Relaxed point defects in Bi3SeBr7 (P3m1)

Each is one defect in a periodic cell, named by the atoms that it adds and removes. Nearby atoms may have rearranged, and its site needn't be the most stable one. Unless it was free, the lattice is the bulk crystal's, which may come from another functional.

Pb in place of one Bi atom (Bi29Br70PbSe10, charge -1), relaxed in r2SCAN+rVV10:
110
Lattice="-4.1095 -7.1179 12.7453 12.3285 -7.1179 6.3727 8.219 14.2358 6.3727" pbc="T T T"
Br 2.088 1.093 1.451
Bi 4.081 0.122 3.148
Pb 2.063 3.559 3.168
Br 2.01 -1.151 4.748
Br 6.119 5.952 4.749
Se 8.214 -4.748 4.804
Br 6.198 -1.207 4.754
Se 4.198 2.322 4.803
Br 4.066 -2.355 7.72
Br 12.19 -2.292 7.724
Br 8.182 4.772 7.722
Br 2.057 1.21 7.835
Br 4.092 4.728 7.84
Br 6.156 -5.929 7.861
Br 10.245 -5.919 7.867
Br -0.027 -2.38 7.866
Br 8.157 -2.383 7.851
Br 6.177 1.198 7.878
Br 10.247 1.247 7.858
Br 12.323 4.752 7.86
Br 6.158 8.326 7.857
Br 10.248 8.324 7.858
Br 8.199 11.865 7.853
Bi 8.206 -7.036 9.55
Bi 6.213 -3.577 9.531
Bi 4.104 0.071 9.534
Bi 2.098 3.527 9.542
Bi 6.1 3.539 9.546
Bi 10.315 3.533 9.534
Bi 14.309 3.532 9.548
Bi 8.215 7.203 9.547
Bi 6.211 10.661 9.546
Bi 10.215 10.681 9.546
Bi -2.015 -3.587 9.566
Bi 1.985 -3.584 9.559
Bi 10.225 -3.588 9.582
Bi 12.33 0.06 9.583
Br 6.13 -8.282 11.146
Br 10.276 -8.285 11.138
Br 4.076 -4.759 11.139
Br 2.032 -1.156 11.129
Br 6.17 -1.161 11.121
Br 10.241 -1.165 11.144
Br 8.205 2.381 11.144
Br 16.429 2.366 11.137
Br 6.13 5.959 11.132
Br 10.275 5.975 11.134
Br 14.351 5.958 11.135
Br 12.31 9.49 11.131
Br 12.165 -4.799 11.187
Se -0.016 -4.745 11.186
Se 8.171 -4.744 11.174
Br 14.352 -1.011 11.187
Se 4.096 2.378 11.167
Se 12.305 2.418 11.174
Se 8.204 9.513 11.17
Br 8.211 -9.485 14.11
Br 12.32 -2.362 14.099
Br 4.164 -2.343 14.099
Br 8.21 4.748 14.107
Br 16.412 4.746 14.103
Br 4.106 -9.511 14.223
Br 2.049 -5.931 14.226
Br 6.176 -5.925 14.233
Br 10.243 -5.933 14.241
Br 0.103 -2.357 14.196
Br 8.235 -2.385 14.231
Br 2.046 1.2 14.233
Br 6.135 1.187 14.224
Br 10.275 1.196 14.229
Br 14.363 1.216 14.243
Br 4.1 4.732 14.227
Br 12.318 4.736 14.24
Br 6.16 8.314 14.242
Br 10.242 8.319 14.236
Bi 2.097 -10.681 15.929
Bi 6.091 -10.707 15.93
Bi 8.205 -7.047 15.936
Bi 1.938 -3.597 15.896
Bi 6.188 -3.595 15.933
Bi 10.199 -3.592 15.919
Bi 4.081 0.047 15.92
Bi 12.319 0.068 15.92
Bi 2.095 3.531 15.923
Bi 6.087 3.511 15.913
Bi 10.317 3.526 15.923
Bi 14.319 3.54 15.938
Bi 8.202 7.187 15.929
Br 8.207 -11.872 17.532
Br 6.099 -8.277 17.487
Br 10.28 -8.296 17.53
Br 4.147 -4.758 17.506
Br 12.326 -4.765 17.509
Br 6.165 -1.167 17.504
Br 10.248 -1.172 17.506
Br 14.392 -1.168 17.503
Br 8.207 2.328 17.488
Se 4.094 2.375 17.543
Br 16.427 2.358 17.511
Br 6.133 5.928 17.504
Br 10.279 5.94 17.512
Se 8.218 -4.743 17.554
Se 12.313 2.373 17.551
Br 12.322 -2.373 20.471
Br 8.217 4.683 20.465
Br 10.249 -5.911 20.611
Br 10.289 1.175 20.602
Br 14.366 1.195 20.607
Bi 12.312 0.069 22.293
Br 14.4 -1.173 23.883

Pb in place of one Bi atom (Bi29Br70PbSe10, charge +1), relaxed in r2SCAN+rVV10:
110
Lattice="-4.1095 -7.1179 12.7453 12.3285 -7.1179 6.3727 8.219 14.2358 6.3727" pbc="T T T"
Br 2.034 1.293 1.528
Bi 4.108 0.03 3.178
Pb 2.158 3.507 3.249
Se 8.21 -4.748 4.802
Br 2.041 -1.182 4.769
Br 6.16 -1.147 4.758
Se 4.056 2.411 4.848
Br 6.151 5.951 4.758
Br 4.126 -2.38 7.733
Br 8.223 4.739 7.726
Br 12.633 -2.554 7.808
Br 8.238 -2.383 7.837
Br 6.061 1.23 7.774
Br 10.274 1.175 7.836
Br 6.167 -5.921 7.86
Br 10.269 -5.93 7.85
Br 0.002 -2.378 7.858
Br 2.033 1.184 7.874
Br 12.306 4.745 7.851
Br 4.097 4.764 7.868
Br 6.164 8.31 7.854
Br 10.256 8.313 7.854
Br 8.221 11.86 7.859
Bi 8.216 -7.065 9.537
Bi -1.998 -3.591 9.541
Bi 1.984 -3.592 9.544
Bi 6.203 -3.589 9.545
Bi 10.177 -3.598 9.526
Bi 4.083 0.075 9.548
Bi 12.308 0.107 9.509
Bi 2.104 3.534 9.55
Bi 6.08 3.533 9.541
Bi 10.309 3.543 9.541
Bi 14.325 3.539 9.523
Bi 8.202 7.188 9.538
Bi 6.217 10.645 9.542
Bi 10.2 10.628 9.549
Br 6.151 -8.294 11.122
Br 10.292 -8.287 11.126
Br 4.128 -4.755 11.128
Br 12.406 -4.72 11.111
Br 14.398 -1.252 11.103
Br 2.025 -1.17 11.135
Br 6.171 -1.168 11.124
Br 10.26 -1.172 11.11
Br 8.201 2.353 11.114
Br 16.419 2.354 11.113
Br 6.139 5.935 11.126
Br 10.281 5.923 11.128
Br 14.36 5.934 11.124
Br 12.328 9.468 11.13
Se -0.002 -4.738 11.175
Se 8.246 -4.732 11.167
Se 12.326 2.344 11.153
Se 4.1 2.377 11.176
Se 8.214 9.486 11.175
Br 8.21 -9.488 14.101
Br 4.043 -2.391 14.096
Br 12.319 -2.369 14.102
Br 8.208 4.753 14.102
Br 16.438 4.761 14.096
Br 4.111 -9.487 14.248
Br 2.024 -5.913 14.236
Br 6.16 -5.925 14.232
Br 10.263 -5.921 14.22
Br 8.205 -2.373 14.225
Br 2.055 1.189 14.226
Br 6.158 1.213 14.234
Br 10.273 1.197 14.231
Br 14.369 1.184 14.22
Br 4.103 4.742 14.231
Br 12.324 4.727 14.214
Br 6.17 8.317 14.227
Br 10.265 8.316 14.231
Br -0.102 -2.396 14.269
Bi 6.11 -10.717 15.92
Bi 8.22 -7.046 15.909
Bi 2.029 -3.566 15.917
Bi 6.242 -3.581 15.904
Bi 10.217 -3.588 15.918
Bi 4.117 0.096 15.914
Bi 12.319 0.076 15.915
Bi 2.111 3.526 15.91
Bi 6.105 3.548 15.929
Bi 10.33 3.532 15.915
Bi 14.313 3.518 15.908
Bi 8.218 7.192 15.918
Br 8.218 -11.894 17.494
Br 10.29 -8.277 17.487
Br 12.318 -4.758 17.502
Br 4.074 -4.75 17.499
Se 8.208 -4.734 17.541
Br 6.183 -1.17 17.495
Br 10.249 -1.175 17.497
Br 14.394 -1.174 17.502
Se 4.101 2.379 17.548
Br 8.215 2.382 17.518
Se 12.326 2.38 17.545
Br 16.435 2.362 17.499
Br 6.143 5.964 17.513
Br 10.291 5.95 17.497
Br 6.223 -8.331 17.564
Br 12.313 -2.369 20.463
Br 8.209 4.811 20.479
Br 10.265 -5.918 20.576
Br 10.274 1.207 20.599
Br 14.371 1.194 20.602
Bi 12.332 0.065 22.289
Bi 10.338 3.507 22.287
Br 14.39 -1.176 23.874

Pb in place of one Bi atom (Bi29Br70PbSe10, atomic moments summing to 0.7 μB), relaxed in r2SCAN+rVV10:
110
Lattice="-4.1095 -7.1179 12.7453 12.3285 -7.1179 6.3727 8.219 14.2358 6.3727" pbc="T T T"
Br 2.05 1.206 1.502
Bi 4.089 0.068 3.152
Pb 2.103 3.533 3.278
Se 8.215 -4.746 4.797
Br 2.033 -1.182 4.765
Br 6.182 -1.181 4.753
Br 6.146 5.95 4.755
Se 4.168 2.338 4.85
Br 4.1 -2.372 7.728
Br 8.21 4.75 7.725
Br 10.262 -5.931 7.848
Br 8.219 -2.38 7.841
Br 12.434 -2.437 7.767
Br 6.141 1.198 7.837
Br 10.279 1.191 7.839
Br 12.326 4.738 7.849
Br 6.172 -5.926 7.852
Br -0.004 -2.384 7.858
Br 2.05 1.192 7.862
Br 4.102 4.746 7.86
Br 6.168 8.311 7.856
Br 10.263 8.311 7.855
Br 8.213 11.853 7.854
Bi 8.221 -7.05 9.539
Bi -2.001 -3.591 9.549
Bi 6.223 -3.584 9.532
Bi 10.218 -3.601 9.55
Bi 4.101 0.066 9.547
Bi 12.341 0.07 9.542
Bi 2.106 3.53 9.548
Bi 6.101 3.53 9.547
Bi 10.326 3.522 9.53
Bi 14.326 3.526 9.536
Bi 8.217 7.186 9.543
Bi 6.219 10.645 9.544
Bi 10.211 10.645 9.549
Bi 1.992 -3.593 9.552
Br 6.151 -8.286 11.13
Br 10.287 -8.293 11.131
Br 4.12 -4.758 11.129
Br 2.036 -1.175 11.135
Br 6.183 -1.175 11.128
Br 10.257 -1.17 11.119
Br 8.218 2.355 11.128
Br 16.436 2.364 11.131
Br 6.146 5.943 11.133
Br 10.292 5.932 11.125
Br 14.363 5.938 11.128
Br 12.328 9.471 11.133
Br 12.236 -4.768 11.176
Se -0.006 -4.745 11.177
Se 8.221 -4.737 11.164
Br 14.364 -1.087 11.169
Se 4.105 2.373 11.171
Se 12.323 2.365 11.159
Se 8.213 9.489 11.172
Br 8.215 -9.489 14.101
Br 4.109 -2.369 14.094
Br 12.324 -2.362 14.101
Br 8.218 4.747 14.101
Br 16.433 4.748 14.098
Br 4.11 -9.497 14.228
Br 2.034 -5.924 14.219
Br 6.174 -5.925 14.222
Br 10.258 -5.928 14.23
Br -0.018 -2.385 14.239
Br 8.219 -2.381 14.222
Br 2.059 1.196 14.226
Br 6.156 1.197 14.229
Br 10.283 1.194 14.225
Br 14.373 1.202 14.23
Br 4.11 4.74 14.227
Br 12.327 4.731 14.222
Br 6.171 8.312 14.231
Br 10.263 8.312 14.231
Bi 6.103 -10.71 15.921
Bi 8.216 -7.049 15.919
Bi 1.985 -3.578 15.895
Bi 6.217 -3.59 15.916
Bi 10.21 -3.59 15.917
Bi 4.107 0.07 15.917
Bi 12.328 0.071 15.918
Bi 2.112 3.529 15.915
Bi 6.104 3.529 15.922
Bi 10.329 3.528 15.917
Bi 14.323 3.529 15.922
Bi 8.217 7.187 15.922
Br 8.215 -11.883 17.505
Br 6.175 -8.31 17.537
Br 10.29 -8.289 17.503
Br 4.116 -4.759 17.499
Br 12.325 -4.76 17.506
Se 8.216 -4.742 17.542
Br 6.182 -1.173 17.503
Br 10.257 -1.173 17.503
Br 14.4 -1.172 17.507
Se 4.106 2.377 17.544
Br 8.221 2.358 17.507
Se 12.326 2.377 17.545
Br 16.435 2.358 17.508
Br 6.148 5.947 17.508
Br 10.293 5.943 17.505
Br 12.326 -2.369 20.469
Br 8.213 4.744 20.47
Br 10.264 -5.914 20.583
Br 10.28 1.192 20.598
Br 14.373 1.194 20.601
Bi 12.325 0.068 22.289
Bi 10.328 3.531 22.29
Br 14.398 -1.172 23.877
